Relaxed point defects in LiH (P63/mmc)

Each is one defect in a periodic cell, named by the atoms that it adds and removes. Nearby atoms may have rearranged, and its site needn't be the most stable one. Unless it was free, the lattice is the bulk crystal's, which may come from another functional.

One H vacancy (H47Li48, charge -1), relaxed in r2SCAN:
95
Lattice="0 0 9.5108 8.4182 4.8602 0 0 9.7204 0" pbc="T T T"
H 5.602 4.849 0.011
H 0.009 4.883 0.009
H 2.798 4.86 0.003
H 1.418 7.292 0
H 6.989 7.314 0.04
H 0.011 9.681 0.044
H 2.83 9.713 0.007
H 4.208 12.138 0.002
H 7.011 12.155 0.002
H 1.428 2.441 0.059
Li 0.002 1.618 1.123
Li 1.402 4.047 1.146
Li 4.209 4.047 1.147
Li 0.007 6.495 1.145
Li 2.808 6.475 1.147
Li 5.621 6.483 1.147
Li 1.418 8.91 1.148
Li 4.228 8.905 1.144
Li 7.024 8.918 1.148
Li 2.804 11.336 1.146
Li 5.609 11.341 1.147
Li 7.025 13.772 1.148
H 2.819 3.243 2.376
H 0.004 3.257 2.376
H 1.41 5.688 2.372
H 4.206 5.665 2.375
H 7.013 5.665 2.377
H 0.01 8.098 2.37
H 2.824 8.094 2.374
H 5.619 8.103 2.37
H 1.425 10.518 2.378
H 4.23 10.522 2.372
H 7.022 10.541 2.373
H 5.608 12.954 2.375
Li 0.007 1.621 3.637
Li 1.402 4.045 3.599
Li 4.2 4.041 3.598
Li 7.017 4.056 3.6
Li 0.005 6.487 3.599
Li 2.806 6.484 3.597
Li 5.621 6.473 3.599
Li 1.404 8.919 3.599
Li 4.221 8.905 3.598
Li 7.025 8.902 3.598
Li 2.806 11.333 3.599
Li 5.618 11.336 3.598
H 1.433 2.441 4.695
H 5.591 4.844 4.736
H 0.007 4.876 4.741
H 2.796 4.865 4.743
H 1.413 7.297 4.749
H 4.217 7.283 4.746
H 6.991 7.302 4.71
H 0.002 9.693 4.706
H 2.825 9.712 4.742
H 4.212 12.134 4.743
H 7.016 12.158 4.746
H 5.623 9.72 4.75
Li 1.382 0.822 5.939
Li 2.747 3.203 5.922
Li 5.598 3.247 5.91
Li 1.398 5.677 5.909
Li 4.208 5.651 5.91
Li 7.04 5.688 5.94
Li 2.822 8.103 5.91
Li 5.662 8.071 5.915
Li 8.415 8.083 5.941
Li 0.002 8.159 5.918
Li 4.213 10.519 5.908
Li 7.026 10.542 5.911
H 4.176 4.029 7.125
H 6.953 4.027 7.13
H 1.4 4.108 7.128
H 5.562 6.432 7.127
H 0 6.522 7.131
H 2.809 6.473 7.127
H 1.465 8.884 7.133
H 4.248 8.885 7.128
H 7.028 8.975 7.132
H 2.857 11.307 7.127
H 5.612 11.344 7.128
Li 1.363 0.813 8.329
Li 2.741 3.2 8.336
Li 5.595 3.236 8.347
Li 4.197 5.653 8.345
Li 7.013 5.667 8.315
Li 5.666 8.07 8.341
Li 8.402 8.062 8.327
Li 0.003 8.161 8.34
Li 7.026 10.541 8.349
Li 1.39 5.672 8.351
Li 2.821 8.101 8.35
Li 4.207 10.515 8.351
H 4.214 7.281 9.51
H 5.623 9.726 9.509
